Relaxed point defects in BiGeTe3 (R-3)

Each is one defect in a periodic cell, named by the atoms that it adds and removes. Nearby atoms may have rearranged, and its site needn't be the most stable one. Unless it was free, the lattice is the bulk crystal's, which may come from another functional.

One Te vacancy (Bi14Ge14Te41), relaxed in r2SCAN+D4:
69
Lattice="3.6894 10.6505 -7.2987 -7.3789 8.5204 7.2987 11.0683 2.1301 7.2987" pbc="T T T"
Ge 4.141 10.661 -5.779
Te 1.188 6.412 -2.032
Te 4.914 8.497 -2.024
Te 8.557 10.635 -2.049
Te 1.222 10.697 -2.027
Te 4.881 12.775 -2.011
Te 1.171 14.978 -1.965
Ge 3.627 6.409 -1.197
Ge -0.06 12.78 -1.192
Ge 7.36 12.778 -1.236
Bi 0.003 16.983 -0.135
Bi -0.027 4.217 -0.02
Bi -0.018 8.509 -0.02
Bi 7.396 8.543 -0.014
Bi 3.679 10.647 -0.017
Bi 11.112 10.691 -0.011
Bi 3.74 14.928 0.05
Ge 3.682 6.383 1.215
Ge -0.01 12.787 1.219
Ge 7.382 12.766 1.175
Te -1.201 2.093 1.94
Te 13.539 10.728 1.93
Te 2.462 4.214 1.951
Te -1.221 6.399 1.978
Te 6.143 6.399 2.016
Te 2.438 8.511 2.002
Te 9.824 8.539 2
Te 6.134 10.645 1.987
Te -1.242 10.654 2.008
Te 2.462 12.763 2.001
Te 9.837 12.776 2.006
Te -1.228 14.94 1.992
Te 6.155 14.909 1.996
Te 2.43 17.034 1.981
Te -2.441 8.507 5.218
Te 4.909 4.254 5.274
Te 1.245 6.368 5.295
Te 8.595 6.375 5.28
Te 4.911 8.519 5.293
Te -6.198 10.636 5.278
Te 1.229 10.661 5.304
Te 8.595 10.658 5.293
Te -2.51 12.741 5.324
Te 4.918 12.777 5.298
Te 1.213 14.892 5.312
Te 8.566 14.912 5.287
Te 4.913 17.045 5.286
Te 8.556 19.183 5.3
Te 8.69 2.136 5.38
Ge 0.011 8.509 6.078
Ge 7.381 8.515 6.095
Ge 3.684 14.91 6.098
Bi -3.685 10.728 7.147
Bi 7.426 4.226 7.307
Bi 3.729 6.376 7.283
Bi 3.693 10.626 7.296
Bi 7.36 12.798 7.307
Bi 7.341 17.096 7.308
Bi 0.045 12.77 7.383
Ge -0.009 8.513 8.49
Ge 7.373 8.517 8.505
Ge 3.675 14.928 8.508
Te 6.151 6.384 9.31
Te 2.456 8.511 9.292
Te -1.273 10.628 9.289
Te 6.138 10.652 9.304
Te 2.453 12.772 9.312
Te 6.134 14.911 9.308
Ge 3.736 10.656 13.685
